Relaxed crystal structures

BaCdOS (Cmcm), relaxed in HSE06:
{"group": "Cmcm", "cell": {"a": 4.125, "b": 13.347, "c": 6.323}, "sites": [["Ba", "4c", 0, 0.4002, 0.25], ["Cd", "4c", 0, 0.1135, 0.25], ["O", "4a", 0, 0, 0], ["S", "4c", 0, 0.7143, 0.25]]}

SrZnOS (Cmcm), relaxed in HSE06:
{"group": "Cmcm", "cell": {"a": 3.835, "b": 12.471, "c": 5.917}, "sites": [["Sr", "4c", 0, 0.3966, 0.25], ["Zn", "4c", 0, 0.104, 0.25], ["O", "4a", 0, 0, 0], ["S", "4c", 0, 0.7041, 0.25]]}

RaZnOS (Cmcm), relaxed in HSE06:
{"group": "Cmcm", "cell": {"a": 4.021, "b": 13.207, "c": 6.249}, "sites": [["Ra", "4c", 0, 0.3897, 0.25], ["Zn", "4c", 0, 0.0928, 0.25], ["O", "4a", 0, 0, 0], ["S", "4c", 0, 0.687, 0.25]]}

RaZnOSe (Cmcm), relaxed in HSE06:
{"group": "Cmcm", "cell": {"a": 4.149, "b": 13.551, "c": 6.311}, "sites": [["Ra", "4c", 0, 0.3951, 0.25], ["Zn", "4c", 0, 0.0895, 0.25], ["O", "4a", 0, 0, 0], ["Se", "4c", 0, 0.6889, 0.25]]}
